Relaxed structures from a DFT study of H on O's site in a stack of amorphous SiO2 between TiN(001) electrodes with 1.7 more O per nm²

They can include metastable forms and reference structures, such as a clean host or a free molecule. Learned potentials proposed many of the starting structures, and made any amorphous part.

A periodic cell (HN65O91Si44Ti65), relaxed in r2SCAN:
266
Lattice="10.79 0 0 0 10.79 0 -0.142 -1.2255 29.3194" pbc="T T T"
N 3.232 2.696 0.038
N 4.899 5.17 0.024
N 2.393 6.891 0.019
Ti 4.427 7.323 0.031
N 4.005 9.336 0.031
N 8.245 10.183 0.045
N 1.546 0.22 0.104
Ti 3.625 0.575 0.086
N 5.735 1.038 0.102
Ti 7.828 1.391 0.119
N 9.927 1.868 0.076
Ti 9.583 3.961 0.09
N 0.773 4.354 0.052
N 9.033 6.043 0.134
N 6.579 7.71 0.096
N 10.68 8.524 0.12
Ti 1.19 2.282 0.19
Ti 2.816 4.766 0.151
Ti 8.644 8.128 0.199
Ti 10.288 10.616 0.207
N 3.662 0.626 2.145
N 7.804 1.477 2.142
N 5.336 3.125 2.108
N 9.456 3.95 2.146
N 2.829 4.785 2.12
Ti 4.936 5.189 2.119
N 6.978 5.603 2.104
N 0.334 6.442 2.137
N 4.473 7.263 2.119
N 1.992 8.932 2.138
Ti 4.041 9.343 2.139
N 6.136 9.762 2.131
Ti 1.595 0.166 2.197
Ti 5.732 1.052 2.152
Ti 9.873 1.903 2.183
N 1.18 2.291 2.168
Ti 3.302 2.694 2.15
Ti 0.719 4.402 2.183
Ti 9.042 5.994 2.182
Ti 2.408 6.908 2.156
Ti 6.524 7.662 2.169
N 8.633 8.104 2.173
Ti 10.757 8.493 2.205
Ti 8.198 10.202 2.19
N 10.291 10.594 2.186
Ti 7.378 3.541 2.258
Ti 3.668 0.637 4.243
Ti 2.826 4.778 4.207
N 4.896 5.197 4.25
Ti 6.963 5.626 4.232
N 1.587 0.212 4.285
N 5.73 1.043 4.266
Ti 7.809 1.446 4.267
N 9.883 1.881 4.321
Ti 1.178 2.292 4.32
N 3.242 2.707 4.269
Ti 5.292 3.128 4.315
N 7.396 3.543 4.274
Ti 9.486 3.95 4.254
N 0.757 4.372 4.289
N 9.048 6.025 4.285
Ti 0.338 6.442 4.284
N 2.401 6.862 4.266
Ti 4.478 7.267 4.279
N 6.552 7.694 4.271
Ti 8.631 8.105 4.293
N 10.717 8.509 4.28
Ti 1.989 8.937 4.335
N 4.067 9.35 4.264
Ti 6.15 9.755 4.272
N 8.216 10.173 4.29
Ti 10.288 10.595 4.292
N 10.299 -0.2 6.396
Ti 1.611 0.218 6.393
N 3.665 0.646 6.421
Ti 5.728 1.042 6.377
N 7.802 1.473 6.426
N 1.162 2.295 6.403
Ti 3.229 2.727 6.376
N 5.321 3.132 6.399
Ti 7.422 3.555 6.396
Ti 0.723 4.382 6.414
N 2.824 4.784 6.394
Ti 4.919 5.215 6.374
N 6.969 5.612 6.42
Ti 9.03 5.978 6.382
N 0.327 6.437 6.423
Ti 2.414 6.834 6.373
N 4.478 7.277 6.395
Ti 6.547 7.667 6.37
N 8.633 8.095 6.388
Ti 10.717 8.494 6.371
N 2.006 8.925 6.417
Ti 4.088 9.368 6.378
N 6.148 9.762 6.405
Ti 8.196 10.207 6.389
Ti 9.863 1.896 6.454
N 9.464 3.942 6.458
Ti 10.322 -0.308 8.407
Ti 1.232 2.283 8.396
N 3.25 2.727 8.446
Ti 5.295 3.147 8.373
N 0.734 4.344 8.441
Ti 4.473 7.288 8.406
N 6.551 7.689 8.43
Ti 8.621 8.091 8.372
Ti 2.001 8.95 8.424
N 1.591 0.205 8.504
N 5.737 1.065 8.52
Ti 7.726 1.433 8.516
N 7.371 3.565 8.502
N 4.894 5.215 8.492
N 9.022 6.045 8.485
N 2.428 6.865 8.465
N 10.704 8.5 8.498
N 4.068 9.373 8.462
N 8.236 10.159 8.46
Ti 3.696 0.633 8.594
Ti 2.851 4.787 8.635
Ti 0.337 6.473 8.616
Ti 6.159 9.761 8.582
Ti 9.407 4.072 8.743
Ti 6.936 5.655 8.745
N 9.94 1.84 8.798
O 6.268 9.625 10.449
Si 9.337 1.317 10.5
O 2.688 4.695 10.482
O 0.445 6.289 10.462
O 10.312 -0.182 10.601
O 3.567 0.894 10.594
H 1.427 2.303 10.627
O 9.336 4.158 10.637
O 6.924 5.914 10.596
O 1.645 8.888 10.937
O 4.061 8.141 10.985
Si 1.502 5.415 11.305
Si 2.433 1.581 11.414
Si 5.398 8.953 11.565
Si 0.533 9.864 11.612
O 10.072 2.041 11.812
O 8.571 7.708 11.806
Si 7.235 6.727 11.928
Si 2.712 7.99 11.874
Si 10.027 3.67 12
O 0.732 4.28 12.166
O 2.239 6.521 12.248
O 1.49 0.279 12.313
O 6.084 7.752 12.39
O 4.952 10.078 12.654
O 10.637 9.06 12.802
O 2.641 2.194 12.933
O 7.445 5.779 13.226
Si 9.391 8.081 13.154
O 2.9 8.677 13.331
O 9.318 4.025 13.426
Si 2.03 0.967 13.819
O 9.859 6.658 13.796
Si 4.057 9.652 13.915
Si 8.791 5.421 14.036
O 8.523 8.923 14.241
O 3.231 0.142 14.485
O 0.797 1.091 14.817
O 4.985 8.961 15.015
O 8.491 5.387 15.63
Si 8.682 9.198 15.836
O 9.935 -0.562 16.095
Si 0.37 0.496 16.303
O 7.188 9.646 16.384
O 9.179 7.822 16.512
Si 5.619 9.13 16.488
Si 9.169 6.241 16.83
O 1.801 0.045 16.95
O 10.63 5.595 17.086
O 4.51 -0.705 17.239
O 10.539 1.672 17.196
O 5.635 7.672 17.209
Si 3.001 -0.562 17.884
O 2.373 8.757 18.184
O 8.424 6.137 18.257
O 1.935 6.068 18.41
Si 0.564 5.204 18.49
Si 10.55 2.197 18.725
O 0.595 3.593 18.672
Si 5.58 7.313 18.791
O 6.064 5.778 19.023
Si 2.528 7.424 19.076
O 3.283 0.364 19.197
O 9.002 2.277 19.243
O 4.09 7.265 19.375
O 6.309 8.599 19.5
O 6.906 0.524 19.732
O 0.549 1.131 19.65
O 10.48 5.703 19.773
Si 8.945 6.204 19.794
O 6.643 3.165 19.971
Si 7.687 1.91 20.15
Si 6.479 4.769 20.235
O 8.927 7.699 20.355
O 1.816 7.688 20.51
Si 6.378 9.926 20.459
O 7.963 5.266 20.679
Si 3.482 0.264 20.818
O 10.162 9.907 20.861
O 4.861 -0.608 21.044
Si 0.508 0.262 21.022
O 2.496 5.156 20.975
O 2.015 -0.296 21.318
O 5.324 5.01 21.335
Si 9.028 8.893 21.427
O 7.546 9.564 21.546
O 3.685 1.638 21.676
O 8.18 1.678 21.687
Si 2.018 6.59 21.675
Si 3.847 5.156 21.941
O -0.005 1.232 22.208
O 3.437 6.645 22.537
O 0.716 6.57 22.574
Si 9.342 1.626 22.827
O 9.526 8.345 22.864
O 3.643 3.98 22.989
Si 3.678 2.38 23.129
O 9.121 5.8 23.174
O 9.51 3.134 23.377
Si 10.202 6.979 23.424
O 7.093 4.052 23.701
O 2.306 2.05 23.943
O 5.135 2.131 23.854
Si 8.669 4.423 23.884
O 9.013 0.543 24.013
Si 6.117 3.14 24.656
O -0.068 7.2 24.938
O 1.761 9.197 25.046
O 3.857 0.118 25.101
Si 1.423 2.163 25.298
O 9.058 4.696 25.42
Si 9.678 0.205 25.483
O 0.291 1.024 25.461
O 0.668 3.566 25.521
O 5.141 4.155 25.466
O 4.13 8.231 25.517
O 6.287 6.596 25.566
O 7.132 2.407 25.677
Si 3.203 9.52 25.677
Si 0.543 8.414 25.832
O 10.089 9.482 25.899
Si 10.211 4.148 26.397
Si 5.802 5.267 26.42
Si 5.29 7.578 26.415
O 2.482 1.951 26.521
O 8.601 0.612 26.641
Si 3.732 0.911 26.561
Si 7.956 2.086 27.033
O 3.23 -0.571 27.231
O 4.985 1.579 27.238
O 9.394 2.945 27.213
O 4.644 6.2 27.221
O 1.223 7.965 27.22
O 6.89 4.626 27.368
O -0.011 5.224 27.403
O 5.987 8.611 27.375
N 7.367 2.135 28.666
Ti 1.722 7.728 29.062
Ti 5.105 1.845 29.155
Ti 6.836 4.5 29.274
Ti 0.184 5.252 29.265
Ti 6.054 8.539 29.282
